Relaxed point defects in Mg2GeSiN4 (Pmn21)

Each is one defect in a periodic cell, named by the atoms that it adds and removes. Nearby atoms may have rearranged, and its site needn't be the most stable one. Unless it was free, the lattice is the bulk crystal's, which may come from another functional.

Co in place of one Si atom (CoGe8Mg16N32Si7, charge -2, atomic moments summing to 2.7 μB), loosely relaxed in r2SCAN:
64
Lattice="6.137 5.7014 -5.0826 6.137 -5.7014 -5.0826 -6.137 5.7014 -5.0826" pbc="T T T"
Mg 4.592 4.738 -12.721
N 4.523 6.756 -12.284
N 3.075 3.543 -12.072
N 6.137 3.663 -11.951
Mg 4.585 0.983 -10.178
Mg 7.688 0.982 -10.178
Ge 3.059 3.712 -10.214
Si 6.137 3.761 -10.216
Mg 1.535 6.648 -10.163
Mg 4.609 6.683 -10.181
Mg 1.555 0.928 -10.138
Mg 10.719 0.929 -10.138
N 1.466 4.632 -9.728
N 4.666 4.635 -9.73
N 0 2.112 -9.588
N 0 7.829 -9.554
N 6.137 2.157 -9.54
N 3.067 2.064 -9.396
N 9.206 2.064 -9.395
N 3.053 7.735 -9.4
Mg 4.593 -0.973 -7.662
Mg 7.68 -0.973 -7.662
Si 3.076 1.949 -7.668
Si 9.198 1.949 -7.667
Ge 0 2.022 -7.704
Ge 6.137 1.988 -7.671
Si 3.068 7.643 -7.668
Ge 0 7.696 -7.686
Mg 1.544 -0.963 -7.639
Mg -1.547 4.735 -7.591
Mg 1.547 4.735 -7.591
Mg 4.601 4.745 -7.632
N 1.615 1.055 -7.202
N 4.545 1.068 -7.166
N 7.729 1.069 -7.166
N -1.588 6.781 -7.189
N 1.589 6.781 -7.189
N 4.494 6.746 -7.129
N 3.061 -2.158 -6.989
N -3.1 3.542 -6.993
N 3.1 3.542 -6.993
N 0 3.678 -7.035
N 6.137 -2.056 -6.87
N 6.137 3.659 -6.877
Ge 3.077 -1.99 -5.131
Si 6.136 -1.968 -5.135
Mg 4.602 0.947 -5.081
Mg 1.527 0.982 -5.099
Ge -3.098 3.729 -5.114
Ge 3.097 3.729 -5.115
Si 6.136 3.737 -5.138
Co -0.001 3.844 -5.083
N 1.471 -1.066 -4.648
N 4.669 -1.068 -4.646
N -4.722 4.61 -4.631
N 4.72 4.61 -4.631
N -1.711 4.776 -4.593
N 1.71 4.775 -4.592
N 0 2.001 -4.384
N 3.084 2.033 -4.318
Ge -0.001 1.948 -2.583
Si 3.07 1.941 -2.585
Mg 1.536 -0.955 -2.55
N 1.642 1.045 -2.047

Co in place of one Si atom (CoGe8Mg16N32Si7, atomic moments summing to 4.4 μB), relaxed in r2SCAN:
64
Lattice="6.137 5.7014 -5.0826 6.137 -5.7014 -5.0826 -6.137 5.7014 -5.0826" pbc="T T T"
Mg 4.6 4.735 -12.709
N 4.535 6.767 -12.272
N 3.07 3.548 -12.074
N 6.137 3.657 -11.946
Mg 1.543 0.944 -10.157
Mg 10.73 0.944 -10.157
Mg 4.592 0.988 -10.174
Mg 7.682 0.988 -10.174
Ge 3.064 3.711 -10.212
Si 6.137 3.752 -10.214
Mg 1.532 6.658 -10.165
Mg 4.596 6.655 -10.179
N 1.465 4.635 -9.724
N 4.669 4.633 -9.725
N 0 2.134 -9.568
N 6.137 2.15 -9.536
N 0 7.842 -9.542
N 3.06 2.054 -9.4
N 9.213 2.054 -9.4
N 3.072 7.742 -9.404
Ge 0 1.967 -7.708
Si 3.072 1.951 -7.672
Ge 6.137 1.991 -7.671
Si 9.202 1.951 -7.672
Ge 0 7.696 -7.677
Si 3.07 7.651 -7.669
Mg 1.537 -0.966 -7.626
Mg 4.591 -0.962 -7.624
Mg 7.682 -0.962 -7.624
Mg 4.604 4.737 -7.632
Mg -1.556 4.758 -7.626
Mg 1.555 4.758 -7.627
N 1.602 1.066 -7.189
N 4.536 1.069 -7.175
N 7.739 1.069 -7.175
N -1.599 6.776 -7.183
N 1.6 6.776 -7.183
N 4.524 6.757 -7.164
N 3.066 -2.153 -6.991
N -3.073 3.551 -6.994
N 3.073 3.551 -6.994
N 0 3.657 -6.957
N 6.137 -2.042 -6.866
N 6.137 3.655 -6.866
Ge 3.072 -1.991 -5.13
Si 6.136 -1.951 -5.131
Mg 1.541 0.954 -5.096
Mg 4.604 0.956 -5.082
Ge -3.108 3.711 -5.128
Ge 3.107 3.711 -5.128
Si 6.137 3.744 -5.132
Co -0.001 3.787 -5.119
N 1.467 -1.069 -4.643
N 4.671 -1.066 -4.641
N -4.699 4.627 -4.633
N 4.698 4.627 -4.633
N -1.608 4.703 -4.616
N 1.606 4.702 -4.616
N 0 2.083 -4.403
N 3.064 2.04 -4.321
Si 3.067 1.95 -2.586
Mg 1.532 -0.964 -2.549
Ge 0 1.972 -2.542
N 1.614 1.056 -2.081

Co in place of one Si atom (CoGe8Mg16N32Si7, charge +2, atomic moments summing to 0.8 μB), relaxed in r2SCAN:
64
Lattice="6.137 5.7014 -5.0826 6.137 -5.7014 -5.0826 -6.137 5.7014 -5.0826" pbc="T T T"
Mg 4.601 4.729 -12.702
N 4.536 6.763 -12.261
N 3.063 3.553 -12.077
N 6.137 3.655 -11.947
Mg 1.532 0.958 -10.168
Mg 4.604 1.003 -10.181
Mg 7.669 1.003 -10.181
Mg 10.742 0.958 -10.168
Ge 3.068 3.71 -10.212
Si 6.136 3.75 -10.217
Mg 4.583 6.629 -10.189
Mg 1.529 6.651 -10.173
N 1.467 4.636 -9.714
N 4.671 4.63 -9.724
N 6.137 2.149 -9.538
N 0 2.156 -9.524
N 0 7.846 -9.537
N 3.058 2.043 -9.411
N 9.214 2.043 -9.411
N 3.086 7.738 -9.405
Ge 0 1.925 -7.681
Si 3.066 1.937 -7.686
Si 9.208 1.938 -7.686
Ge 6.137 1.988 -7.68
Ge 0 7.699 -7.67
Si 3.072 7.659 -7.662
Mg 1.535 -0.972 -7.619
Mg 4.597 -0.956 -7.578
Mg 7.677 -0.956 -7.578
Mg 4.61 4.739 -7.641
Mg -1.564 4.783 -7.647
Mg 1.564 4.783 -7.647
N 1.602 1.061 -7.178
N 4.531 1.067 -7.19
N 7.744 1.067 -7.19
N -1.607 6.776 -7.181
N 1.607 6.776 -7.181
N 4.547 6.769 -7.194
N 3.074 -2.148 -6.994
N -3.055 3.548 -6.999
N 3.055 3.547 -6.999
N 6.137 3.648 -6.862
N 6.137 -2.027 -6.843
N 0 3.655 -6.848
Ge 3.067 -1.991 -5.129
Si 6.136 -1.937 -5.107
Mg 1.554 0.928 -5.107
Mg 4.608 0.95 -5.09
Ge -3.124 3.678 -5.145
Ge 3.124 3.678 -5.146
Si 6.137 3.742 -5.132
Co -0.001 3.809 -5.112
N 1.464 -1.071 -4.642
N 4.667 -1.065 -4.632
N -4.677 4.636 -4.638
N -1.507 4.633 -4.642
N 1.507 4.633 -4.642
N 4.676 4.636 -4.638
N 0 2.204 -4.443
N 3.051 2.036 -4.322
Mg 1.526 -0.962 -2.558
Si 3.065 1.957 -2.579
Ge 0 2.009 -2.513
N 1.591 1.068 -2.111

Cr in place of one Si atom (CrGe8Mg16N32Si7, atomic moments summing to 1.8 μB), loosely relaxed in r2SCAN:
64
Lattice="6.137 5.7014 -5.0826 6.137 -5.7014 -5.0826 -6.137 5.7014 -5.0826" pbc="T T T"
Mg 4.603 4.737 -12.709
N 4.532 6.765 -12.27
N 3.073 3.549 -12.075
N 6.137 3.655 -11.946
Mg 1.539 0.95 -10.159
Mg 4.592 0.987 -10.174
Mg 7.682 0.987 -10.174
Mg 10.735 0.951 -10.158
Ge 3.066 3.708 -10.214
Si 6.136 3.752 -10.214
Mg 1.529 6.659 -10.164
Mg 4.59 6.654 -10.178
N 1.465 4.635 -9.729
N 4.669 4.631 -9.725
N 0 2.139 -9.557
N 6.137 2.15 -9.536
N 0 7.845 -9.541
N 3.061 2.051 -9.401
N 9.212 2.051 -9.401
N 3.064 7.741 -9.404
Ge 0 1.976 -7.694
Si 3.072 1.952 -7.671
Ge 6.137 1.992 -7.67
Si 9.203 1.952 -7.67
Ge 0 7.694 -7.676
Si 3.066 7.65 -7.671
Mg 1.534 -0.965 -7.626
Mg 4.586 -0.957 -7.607
Mg 7.687 -0.957 -7.607
Mg -1.554 4.749 -7.631
Mg 1.554 4.75 -7.631
Mg 4.605 4.74 -7.631
N 1.605 1.064 -7.188
N 4.536 1.071 -7.176
N 7.739 1.071 -7.175
N -1.6 6.771 -7.183
N 1.6 6.772 -7.183
N 4.526 6.762 -7.168
N 3.063 -2.153 -6.993
N -3.079 3.552 -6.995
N 3.078 3.552 -6.996
N 6.137 -2.043 -6.87
N 0 3.665 -6.938
N 6.137 3.657 -6.866
Ge 3.069 -1.994 -5.131
Si 6.136 -1.952 -5.134
Mg 1.547 0.953 -5.096
Mg 4.608 0.958 -5.082
Ge -3.106 3.707 -5.13
Ge 3.105 3.708 -5.131
Si 6.137 3.746 -5.133
Cr 0 3.787 -5.105
N 1.466 -1.07 -4.642
N 4.67 -1.066 -4.647
N -4.694 4.631 -4.633
N 4.693 4.631 -4.634
N -1.574 4.687 -4.615
N 1.573 4.687 -4.615
N 0 2.083 -4.427
N 3.073 2.04 -4.322
Si 3.07 1.949 -2.588
Ge 0 1.975 -2.561
Mg 1.532 -0.961 -2.548
N 1.612 1.061 -2.086

Cr in place of one Si atom (CrGe8Mg16N32Si7, charge -2, atomic moments summing to 3.2 μB), loosely relaxed in r2SCAN:
64
Lattice="6.137 5.7014 -5.0826 6.137 -5.7014 -5.0826 -6.137 5.7014 -5.0826" pbc="T T T"
Mg 4.592 4.734 -12.726
N 4.512 6.752 -12.287
N 3.087 3.533 -12.061
N 6.135 3.659 -11.948
Mg 4.609 0.97 -10.187
Mg 7.664 0.96 -10.179
Ge 3.073 3.705 -10.208
Si 6.135 3.767 -10.214
Mg 1.536 6.644 -10.16
Mg 4.621 6.693 -10.182
Mg 1.562 0.921 -10.137
Mg 10.711 0.921 -10.144
N 1.466 4.624 -9.742
N 4.666 4.644 -9.726
N -0.002 2.104 -9.583
N 0.002 7.823 -9.552
N 6.136 2.171 -9.531
N 3.077 2.058 -9.394
N 9.195 2.057 -9.405
N 3.054 7.725 -9.406
Si 9.189 1.949 -7.676
Ge -0.013 2.009 -7.7
Si 3.074 1.952 -7.667
Ge 6.133 1.989 -7.669
Si 3.071 7.642 -7.674
Ge 0.002 7.689 -7.682
Mg 1.537 -0.967 -7.639
Mg 4.574 -0.968 -7.648
Mg 7.707 -0.963 -7.598
Mg -1.565 4.743 -7.604
Mg 1.538 4.738 -7.613
Mg 4.596 4.749 -7.629
N 1.611 1.056 -7.206
N 4.539 1.07 -7.162
N 7.726 1.075 -7.158
N -1.59 6.778 -7.195
N 1.598 6.775 -7.195
N 4.503 6.753 -7.138
N 3.055 -2.161 -6.991
N -3.109 3.541 -7
N 3.086 3.546 -6.984
N -0.023 3.683 -7.034
N 6.134 -2.056 -6.88
N 6.132 3.658 -6.876
Ge 3.066 -1.995 -5.133
Si 6.132 -1.977 -5.14
Mg 4.609 0.936 -5.081
Mg 1.528 0.982 -5.102
Ge -3.127 3.713 -5.123
Ge 3.13 3.709 -5.1
Si 6.139 3.731 -5.138
Cr 0.032 3.994 -5.107
N 1.47 -1.059 -4.652
N 4.666 -1.078 -4.653
N -4.733 4.604 -4.627
N 4.738 4.605 -4.633
N -1.764 4.771 -4.593
N 1.794 4.778 -4.519
N 0.012 2.019 -4.406
N 3.092 2.016 -4.318
Mg 1.526 -0.953 -2.555
Ge 0.008 1.949 -2.604
Si 3.073 1.936 -2.585
N 1.645 1.046 -2.046

Cr in place of one Si atom (CrGe8Mg16N32Si7, charge -4, atomic moments summing to 3.1 μB), loosely relaxed in r2SCAN:
64
Lattice="6.137 5.7014 -5.0826 6.137 -5.7014 -5.0826 -6.137 5.7014 -5.0826" pbc="T T T"
Mg 4.583 4.789 -12.727
N 4.515 6.782 -12.241
N 3.102 3.569 -12.087
N 6.134 3.728 -11.966
Mg 1.578 0.928 -10.167
Mg 10.704 0.929 -10.179
Mg 4.576 1.008 -10.212
Mg 7.702 0.99 -10.213
Ge 3.066 3.724 -10.223
Si 6.139 3.795 -10.228
Mg 1.53 6.624 -10.178
Mg 4.635 6.741 -10.118
N 1.455 4.613 -9.724
N 4.668 4.661 -9.739
N 6.14 2.183 -9.559
N 0.003 7.834 -9.6
N 0.002 2.073 -9.529
N 3.075 2.08 -9.391
N 9.203 2.07 -9.386
N 3.013 7.753 -9.41
Mg 4.654 -1.062 -7.69
Mg 7.615 -1.064 -7.699
Si 3.088 1.943 -7.67
Si 9.188 1.942 -7.665
Ge 6.138 1.952 -7.691
Ge -0.001 2.051 -7.65
Si 2.955 7.646 -7.664
Si -2.956 7.652 -7.668
Ge -0.005 7.757 -7.723
Mg 1.55 -0.92 -7.649
Mg -1.574 4.763 -7.576
Mg 1.565 4.761 -7.559
Mg 4.639 4.802 -7.636
N 4.542 1.029 -7.183
N 7.735 1.028 -7.181
N 1.627 1.074 -7.173
N -1.491 6.814 -7.207
N 1.479 6.816 -7.212
N 4.127 6.64 -7.051
N 3.032 -2.136 -7.004
N -3.14 3.539 -7.022
N 3.13 3.533 -7.018
N -0.012 3.712 -6.981
N 6.134 3.62 -6.894
N 6.14 -2.245 -6.832
Ge -3.176 3.731 -5.154
Si 6.129 3.736 -5.166
Ge 3.072 -1.99 -5.142
Si 6.137 -2.033 -5.132
Mg 4.623 0.92 -5.102
Mg 1.542 1.02 -5.06
Ge 3.161 3.724 -5.148
Cr -0.036 4.011 -4.941
N 1.476 -1.045 -4.659
N 4.678 -1.091 -4.647
N -4.765 4.617 -4.628
N 4.751 4.619 -4.626
N -1.849 4.816 -4.618
N 1.821 4.79 -4.617
N 0.045 2.106 -4.365
N 3.144 2.042 -4.328
Mg 1.487 -0.9 -2.558
Ge 0.031 1.626 -2.543
N 1.983 0.958 -1.977

Cr in place of one Si atom (CrGe8Mg16N32Si7, charge -3, atomic moments summing to 3.7 μB), loosely relaxed in r2SCAN:
64
Lattice="6.137 5.7014 -5.0826 6.137 -5.7014 -5.0826 -6.137 5.7014 -5.0826" pbc="T T T"
Mg 4.575 4.732 -12.735
N 4.512 6.746 -12.29
N 3.058 3.541 -12.074
N 6.137 3.671 -11.962
Mg 4.628 0.969 -10.186
Mg 7.645 0.968 -10.186
Ge 3.06 3.71 -10.215
Si 6.137 3.791 -10.227
Mg 1.534 6.617 -10.162
Mg 4.629 6.726 -10.186
Mg 1.574 0.905 -10.137
Mg 10.7 0.905 -10.138
N 1.468 4.614 -9.697
N 4.662 4.664 -9.748
N 0 2.077 -9.568
N 0 7.806 -9.564
N 6.137 2.207 -9.538
N 3.085 2.057 -9.409
N 9.188 2.057 -9.409
N 3.041 7.714 -9.406
Mg 1.562 -0.969 -7.651
Mg 4.636 -0.983 -7.698
Mg 7.637 -0.983 -7.697
Si 3.083 1.934 -7.682
Si 9.19 1.934 -7.683
Ge 0 2.024 -7.682
Ge 6.137 1.963 -7.684
Si 3.071 7.64 -7.672
Ge 0.001 7.692 -7.689
Mg 4.606 4.741 -7.649
Mg -1.543 4.731 -7.544
Mg 1.543 4.731 -7.547
N 1.625 1.044 -7.207
N 4.542 1.058 -7.16
N 7.732 1.058 -7.16
N -1.592 6.792 -7.199
N 1.593 6.791 -7.198
N 4.488 6.734 -7.132
N 3.079 -2.16 -6.991
N -3.117 3.526 -7.016
N 3.117 3.526 -7.016
N 0 3.667 -6.996
N 6.137 3.642 -6.889
N 6.136 -2.094 -6.81
Si 6.137 3.714 -5.151
Ge 3.076 -1.991 -5.132
Si 6.137 -1.997 -5.091
Mg 4.603 0.915 -5.079
Mg 1.508 1.024 -5.103
Ge -3.168 3.699 -5.138
Ge 3.166 3.699 -5.138
Cr 0 4.163 -4.968
N 1.474 -1.038 -4.666
N 4.668 -1.087 -4.614
N -4.76 4.594 -4.632
N 4.758 4.593 -4.633
N -1.905 4.813 -4.59
N 1.903 4.812 -4.588
N 0 2.074 -4.379
N 3.095 2.013 -4.323
Mg 1.531 -0.96 -2.567
Si 3.066 1.938 -2.589
Ge 0 1.95 -2.585
N 1.649 1.033 -2.049

Cr in place of one Si atom (CrGe8Mg16N32Si7, charge -1, atomic moments summing to 2.5 μB), loosely relaxed in r2SCAN:
64
Lattice="6.137 5.7014 -5.0826 6.137 -5.7014 -5.0826 -6.137 5.7014 -5.0826" pbc="T T T"
Mg 4.598 4.733 -12.717
N 4.524 6.751 -12.282
N 3.073 3.546 -12.075
N 6.137 3.659 -11.947
Mg 4.594 0.994 -10.185
Mg 7.679 0.991 -10.185
Ge 3.064 3.707 -10.213
Si 6.137 3.757 -10.213
Mg 4.596 6.649 -10.186
Mg 1.533 6.658 -10.158
Mg 1.549 0.94 -10.148
Mg 10.726 0.94 -10.149
N 1.463 4.632 -9.734
N 4.665 4.628 -9.726
N 0 2.126 -9.565
N 6.137 2.157 -9.534
N 0 7.842 -9.548
N 3.065 2.058 -9.397
N 9.208 2.056 -9.398
N 3.065 7.741 -9.406
Ge 0.001 1.991 -7.688
Si 3.072 1.951 -7.668
Ge 6.137 1.993 -7.668
Si 9.202 1.951 -7.668
Si 3.072 7.647 -7.673
Ge 0.001 7.696 -7.683
Mg 1.539 -0.969 -7.634
Mg 4.582 -0.95 -7.619
Mg 7.691 -0.951 -7.619
Mg -1.542 4.742 -7.612
Mg 1.541 4.742 -7.612
Mg 4.601 4.744 -7.633
N 1.614 1.049 -7.2
N 4.54 1.079 -7.163
N 7.735 1.078 -7.164
N -1.596 6.778 -7.196
N 1.598 6.778 -7.196
N 4.512 6.755 -7.151
N 3.063 -2.155 -6.993
N -3.083 3.55 -6.994
N 3.082 3.551 -6.993
N -0.001 3.66 -6.956
N 6.137 -2.057 -6.882
N 6.137 3.662 -6.872
Ge 3.072 -1.996 -5.131
Si 6.136 -1.964 -5.141
Mg 1.543 0.947 -5.104
Mg 4.605 0.956 -5.076
Ge -3.097 3.723 -5.122
Ge 3.095 3.722 -5.121
Si 6.136 3.745 -5.137
Cr -0.004 3.823 -5.068
N 4.672 -1.07 -4.652
N 1.472 -1.074 -4.644
N -4.706 4.621 -4.632
N 4.704 4.621 -4.633
N -1.651 4.762 -4.596
N 1.645 4.756 -4.596
N 0.002 1.999 -4.429
N 3.072 2.039 -4.323
Mg 1.535 -0.957 -2.55
Ge 0.001 1.946 -2.59
Si 3.066 1.946 -2.59
N 1.627 1.053 -2.067

Cr in place of one Si atom (CrGe20Mg40N80Si19, charge +2), relaxed in r2SCAN:
160
Lattice="12.274 0 0 0 -11.4028 -5.0826 6.137 5.7014 -10.1653" pbc="T T T"
Ge 6.137 -3.789 -12.785
Si 9.213 -3.75 -12.757
Ge 12.274 -3.708 -12.751
Si 15.335 -3.75 -12.757
Mg 7.676 -6.672 -12.709
Mg 10.739 -6.658 -12.707
Mg 13.81 -6.659 -12.707
Mg 16.873 -6.672 -12.709
Mg 10.747 -0.954 -12.712
Mg 13.802 -0.955 -12.712
Mg 7.705 -0.924 -12.732
Mg 16.843 -0.924 -12.733
N 7.735 -4.623 -12.24
N 10.664 -4.625 -12.246
N 13.884 -4.626 -12.245
N 16.813 -4.623 -12.24
N 9.192 -2.141 -12.07
N 15.356 -2.141 -12.07
N 6.137 -2.059 -11.904
N 12.274 -2.042 -11.938
Si 6.137 -7.655 -10.207
Ge 9.209 -7.693 -10.208
Si 12.274 -7.651 -10.212
Ge 15.338 -7.693 -10.208
Mg 4.581 -4.771 -10.161
Mg 7.694 -4.771 -10.161
Mg 10.748 -4.753 -10.151
Mg 13.8 -4.753 -10.151
Ge 9.282 -2.015 -10.221
Si 12.274 -1.954 -10.209
Ge 15.267 -2.015 -10.221
Cr 6.137 -1.911 -10.192
Mg 7.675 1.016 -10.165
Mg 10.746 0.976 -10.164
Mg 13.802 0.976 -10.164
Mg 16.873 1.016 -10.165
Ge 9.211 3.724 -10.21
Ge 15.337 3.724 -10.21
Si 6.137 3.765 -10.209
Si 12.274 3.757 -10.212
N 4.675 -6.765 -9.714
N 7.599 -6.765 -9.714
N 10.809 -6.766 -9.717
N 13.738 -6.766 -9.717
N 4.648 -1.077 -9.717
N 7.626 -1.077 -9.716
N 10.821 -1.058 -9.707
N 13.728 -1.058 -9.707
N 7.603 4.646 -9.717
N 10.812 4.645 -9.72
N 13.736 4.645 -9.72
N 16.945 4.646 -9.717
N 6.137 -3.493 -9.518
N 12.274 -3.55 -9.53
N 6.137 2.161 -9.526
N 12.274 2.157 -9.532
N 9.188 -3.655 -9.4
N 15.361 -3.655 -9.4
N 9.212 2.055 -9.402
N 15.335 2.055 -9.402
Si 3.069 -9.452 -7.673
Si 9.206 -9.452 -7.673
Ge 6.138 -9.414 -7.666
Ge 12.274 -9.411 -7.675
Si 3.06 -3.742 -7.66
Si 9.215 -3.742 -7.66
Ge 12.274 -3.706 -7.663
Ge 6.137 2.001 -7.661
Si 9.212 1.96 -7.669
Ge 12.274 2 -7.667
Si 15.336 1.96 -7.669
Mg 4.6 -6.678 -7.618
Mg 7.674 -6.678 -7.618
Mg 10.738 -6.669 -7.626
Mg 13.81 -6.669 -7.626
Ge 6.137 -3.722 -7.564
Mg 10.744 -0.95 -7.599
Mg 13.805 -0.95 -7.599
Mg 4.588 -0.948 -7.549
Mg 7.686 -0.948 -7.549
N 4.534 -4.637 -7.184
N 7.74 -4.637 -7.184
N 10.667 -4.638 -7.183
N 13.881 -4.638 -7.183
N 4.532 1.07 -7.187
N 7.742 1.07 -7.187
N 10.67 1.072 -7.178
N 13.878 1.072 -7.178
N 3.064 -7.852 -6.987
N 9.209 -7.852 -6.987
N 3.065 -2.149 -6.986
N 9.21 -2.149 -6.987
N 9.206 3.559 -6.988
N 15.342 3.559 -6.988
N 6.137 -7.748 -6.858
N 12.274 -7.747 -6.859
N 6.137 -2.034 -6.858
N 12.274 -2.045 -6.858
N 6.137 3.665 -6.857
N 12.274 3.667 -6.862
Mg 1.54 -10.444 -5.107
Mg 4.606 -10.44 -5.087
Mg 7.667 -10.44 -5.087
Mg 10.734 -10.444 -5.107
Ge 3.069 -7.695 -5.129
Si 6.137 -7.657 -5.128
Ge 9.203 -7.695 -5.129
Si 12.273 -7.646 -5.135
Mg 1.527 -4.739 -5.086
Mg 4.599 -4.749 -5.057
Mg 7.674 -4.75 -5.058
Mg 10.745 -4.74 -5.086
Ge 3.06 -1.994 -5.115
Ge 9.214 -1.993 -5.115
Si 12.274 -1.954 -5.124
Si 6.137 -1.947 -5.11
Mg 4.604 0.969 -5.075
Mg 7.67 0.969 -5.075
Mg 10.743 0.965 -5.079
Mg 13.805 0.965 -5.079
N 1.459 -6.769 -4.628
N 4.671 -6.772 -4.634
N 7.602 -6.772 -4.634
N 10.813 -6.77 -4.629
N 4.67 -1.064 -4.646
N 7.604 -1.064 -4.646
N 10.812 -1.065 -4.64
N 13.736 -1.064 -4.64
N 12.274 -9.253 -4.451
N 6.137 -3.555 -4.455
N 12.274 2.154 -4.453
N 6.137 -9.255 -4.445
N 12.273 -3.556 -4.445
N 6.137 2.151 -4.448
N 3.062 -9.36 -4.315
N 9.211 -9.36 -4.315
N 3.063 -3.664 -4.319
N 9.21 -3.664 -4.319
N 3.069 2.047 -4.321
N 9.205 2.047 -4.322
Si 3.072 -3.746 -2.585
Ge 6.137 -3.705 -2.583
Si 9.203 -3.746 -2.585
Ge 12.274 -3.701 -2.584
Mg 1.536 -0.96 -2.543
Mg 4.6 -0.958 -2.538
Mg 7.676 -0.958 -2.539
Mg 10.739 -0.96 -2.543
N 1.603 -4.636 -2.083
N 4.533 -4.637 -2.099
N 7.741 -4.637 -2.099
N 10.671 -4.636 -2.083
N 1.604 1.066 -2.103
N 4.532 1.066 -2.098
N 7.744 1.066 -2.098
N 10.671 1.066 -2.103
N 3.067 -2.148 -1.908
N 9.207 -2.148 -1.908
N 6.138 -2.04 -1.782
N 12.275 -2.04 -1.775

Cr in place of one Si atom (CrGe20Mg40N80Si19, charge +1, atomic moments summing to 0.9 μB), relaxed in r2SCAN:
160
Lattice="12.274 0 0 0 -11.4028 -5.0826 6.137 5.7014 -10.1653" pbc="T T T"
Ge 6.136 -3.751 -12.77
Si 9.205 -3.751 -12.757
Si 15.342 -3.751 -12.757
Mg 7.677 -6.67 -12.708
Mg 10.739 -6.662 -12.706
Mg 13.81 -6.662 -12.706
Mg 16.872 -6.67 -12.708
Ge 12.274 -3.713 -12.748
Mg 10.744 -0.958 -12.71
Mg 13.804 -0.958 -12.71
Mg 7.695 -0.932 -12.726
Mg 16.853 -0.931 -12.726
N 7.736 -4.633 -12.252
N 10.663 -4.631 -12.255
N 13.884 -4.632 -12.254
N 16.811 -4.634 -12.252
N 9.197 -2.146 -12.076
N 15.35 -2.146 -12.075
N 6.136 -2.037 -11.949
N 12.274 -2.045 -11.944
Si 6.137 -7.65 -10.21
Ge 9.209 -7.692 -10.208
Si 12.274 -7.654 -10.213
Ge 15.339 -7.692 -10.208
Mg 4.593 -4.761 -10.167
Mg 7.681 -4.761 -10.167
Mg 10.747 -4.753 -10.158
Mg 13.801 -4.753 -10.158
Ge 9.265 -2.011 -10.217
Si 12.274 -1.96 -10.213
Ge 15.283 -2.011 -10.217
Cr 6.137 -1.906 -10.186
Mg 7.677 1 -10.16
Mg 10.745 0.967 -10.161
Mg 13.803 0.967 -10.161
Mg 16.871 1 -10.16
Ge 9.21 3.719 -10.21
Ge 15.339 3.719 -10.21
Si 6.137 3.758 -10.213
Si 12.274 3.753 -10.212
N 4.673 -6.765 -9.714
N 7.6 -6.765 -9.715
N 10.811 -6.768 -9.716
N 13.736 -6.768 -9.716
N 4.605 -1.057 -9.71
N 7.669 -1.057 -9.71
N 10.825 -1.066 -9.714
N 13.722 -1.066 -9.715
N 7.601 4.641 -9.719
N 10.812 4.641 -9.72
N 13.737 4.641 -9.72
N 16.947 4.641 -9.719
N 12.274 -3.557 -9.531
N 6.137 -3.542 -9.497
N 6.137 2.156 -9.528
N 12.274 2.153 -9.532
N 9.196 -3.665 -9.402
N 15.352 -3.665 -9.402
N 9.213 2.052 -9.401
N 15.336 2.052 -9.401
Si 3.069 -9.449 -7.672
Ge 6.138 -9.41 -7.668
Si 9.207 -9.449 -7.672
Ge 12.275 -9.409 -7.671
Si 3.066 -3.748 -7.663
Si 9.209 -3.748 -7.663
Ge 12.274 -3.709 -7.666
Ge 6.137 1.995 -7.663
Si 9.21 1.956 -7.669
Ge 12.274 1.995 -7.667
Si 15.338 1.956 -7.669
Mg 4.6 -6.669 -7.619
Mg 7.674 -6.669 -7.619
Mg 10.739 -6.665 -7.623
Mg 13.809 -6.665 -7.623
Ge 6.137 -3.718 -7.598
Mg 10.743 -0.956 -7.611
Mg 13.806 -0.956 -7.612
Mg 4.587 -0.949 -7.575
Mg 7.688 -0.949 -7.575
N 4.532 -4.637 -7.169
N 7.743 -4.637 -7.169
N 10.668 -4.635 -7.179
N 13.881 -4.636 -7.179
N 4.532 1.07 -7.179
N 7.742 1.07 -7.179
N 10.67 1.067 -7.177
N 13.878 1.066 -7.177
N 3.066 -7.849 -6.989
N 9.208 -7.849 -6.989
N 3.066 -2.151 -6.989
N 9.209 -2.15 -6.989
N 9.207 3.555 -6.989
N 15.342 3.555 -6.989
N 6.137 -7.744 -6.859
N 12.274 -7.743 -6.859
N 6.137 -2.033 -6.859
N 12.274 -2.046 -6.86
N 6.137 3.662 -6.861
N 12.274 3.662 -6.863
Mg 1.535 -10.444 -5.095
Mg 4.607 -10.441 -5.085
Mg 7.667 -10.441 -5.085
Mg 10.738 -10.444 -5.096
Ge 3.069 -7.696 -5.128
Si 6.136 -7.656 -5.128
Ge 9.204 -7.696 -5.128
Si 12.273 -7.65 -5.131
Mg 1.529 -4.738 -5.083
Mg 4.601 -4.745 -5.061
Mg 7.673 -4.746 -5.061
Mg 10.744 -4.738 -5.083
Ge 3.065 -1.99 -5.119
Ge 9.209 -1.99 -5.119
Si 6.137 -1.944 -5.117
Si 12.274 -1.95 -5.127
Mg 4.604 0.969 -5.075
Mg 7.67 0.969 -5.075
Mg 10.743 0.963 -5.079
Mg 13.805 0.964 -5.079
N 1.462 -6.767 -4.634
N 4.671 -6.77 -4.635
N 7.601 -6.771 -4.635
N 10.811 -6.767 -4.634
N 4.672 -1.061 -4.639
N 7.602 -1.061 -4.639
N 10.811 -1.065 -4.637
N 13.737 -1.065 -4.637
N 12.274 -9.255 -4.451
N 6.137 -3.549 -4.451
N 6.137 2.154 -4.45
N 12.274 2.151 -4.45
N 6.137 -9.255 -4.445
N 12.274 -3.551 -4.445
N 3.065 -9.362 -4.319
N 9.209 -9.362 -4.319
N 3.064 -3.658 -4.317
N 9.209 -3.658 -4.317
N 3.068 2.046 -4.321
N 9.207 2.046 -4.321
Si 3.071 -3.746 -2.583
Ge 6.137 -3.709 -2.581
Si 9.204 -3.746 -2.583
Ge 12.274 -3.705 -2.582
Mg 1.538 -0.957 -2.54
Mg 4.6 -0.955 -2.537
Mg 7.675 -0.955 -2.537
Mg 10.738 -0.957 -2.54
N 1.604 -4.634 -2.084
N 4.532 -4.637 -2.095
N 7.743 -4.638 -2.095
N 10.67 -4.634 -2.084
N 1.605 1.068 -2.099
N 4.532 1.07 -2.096
N 7.743 1.07 -2.096
N 10.671 1.069 -2.099
N 3.069 -2.146 -1.909
N 9.206 -2.146 -1.909
N 6.138 -2.041 -1.782
N 12.275 -2.04 -1.78
